Relaxed structures from a DFT study of the aqueous cleavage of the Si-H bond of Si(SiH3)3-H (a cluster model of silicon) by HF2⁻ with NH4⁺; 3 further explicit waters, its parts already together

They can include metastable forms and fragments. Learned potentials proposed many of the starting structures.

The reactants' complex (2 F, 21 H, 1 N, 3 O and 4 Si atoms, singlet), relaxed in B3LYP-D4 in a continuum of water:
31
pbc="F F F"
Si -0.237 1.123 2.619
Si 1.048 0.882 0.673
Si 1.624 2.987 -0.185
Si 2.984 -0.344 1.178
H 0.27 0.14 -0.349
F -0.88 -1.347 -2.736
F -0.794 0.942 -3.013
N -2.398 -1.149 -0.442
O 0.924 -2.622 -1.229
O -0.546 -2.674 1.095
O -2.244 1.708 -0.801
H -1.483 1.891 2.361
H 0.553 1.847 3.651
H -0.611 -0.207 3.17
H 2.405 2.849 -1.444
H 2.456 3.725 0.802
H 0.41 3.797 -0.473
H 3.805 -0.575 -0.04
H 2.632 -1.663 1.766
H 3.812 0.4 2.164
H 0.068 -2.697 0.319
H -2.436 -0.114 -0.343
H -1.807 -1.587 0.297
H -3.344 -1.539 -0.412
H -0.814 -0.113 -2.902
H 0.295 -2.162 -1.838
H 1.076 -3.491 -1.63
H -1.951 -1.349 -1.363
H -0.02 -2.322 1.828
H -3.069 2.119 -1.1
H -1.729 1.548 -1.621

The products' complex (2 F, 21 H, 1 N, 3 O and 4 Si atoms, singlet), relaxed in B3LYP-D4 in a continuum of water:
31
pbc="F F F"
Si 1.915 2.236 1.19
Si 0.475 1.99 -0.644
Si 1.092 0.33 -2.18
Si -1.804 2.063 -0.098
H -1.521 2.247 -3.61
F 0.707 3.42 -1.513
F 0.152 -0.023 0.582
N -1.507 -1.995 -0.181
O -0.803 -0.274 3.071
O 1.979 -1.905 1.035
O 0.517 -3.954 -0.051
H 2.928 1.149 1.233
H 2.652 3.531 1.129
H 1.158 2.216 2.469
H -0.026 -0.617 -2.427
H 1.477 0.922 -3.492
H 2.256 -0.451 -1.683
H -2.524 0.875 -0.628
H -1.995 2.093 1.377
H -2.464 3.275 -0.66
H -1.816 1.555 -3.495
H -0.885 -2.836 -0.176
H -0.927 -1.166 0.103
H -1.892 -1.847 -1.119
H -2.278 -2.125 0.482
H -0.449 -0.126 2.163
H -1.355 0.503 3.243
H 1.343 -1.161 0.895
H 2.094 -1.96 1.995
H 1.11 -3.298 0.398
H 0.393 -4.668 0.592

An intermediate (2 F, 21 H, 1 N, 3 O and 4 Si atoms, singlet), relaxed in B3LYP-D4 in a continuum of water:
31
pbc="F F F"
Si -0.826 -2.582 1.595
Si -0.994 -0.125 1.403
Si -2.521 -0.005 3.172
Si -1.887 -0.335 -0.751
H 0.474 -0.021 1.637
F 2.972 1.486 0.538
F -0.959 1.798 1.262
N 2.557 -1.051 -0.517
O 1.409 -0.436 -2.987
O 0.478 2.172 -2.68
O 1.048 2.734 -0.06
H -1.963 -3.414 1.075
H 0.37 -3.097 0.838
H -0.61 -3.106 2.987
H -3.587 -1.029 2.975
H -3.203 1.307 3.369
H -1.848 -0.337 4.462
H -1.989 0.918 -1.553
H -1.115 -1.313 -1.571
H -3.268 -0.887 -0.633
H 2.1 -0.859 -1.446
H 2.099 2.051 0.269
H 3.447 -1.54 -0.665
H 2.731 -0.146 -0.032
H 1.944 -1.643 0.054
H 0.628 -0.99 -3.138
H 1.057 0.482 -2.917
H -0.486 2.205 -2.806
H 0.837 2.805 -3.324
H 0.843 2.566 -1.014
H 0.26 2.392 0.455
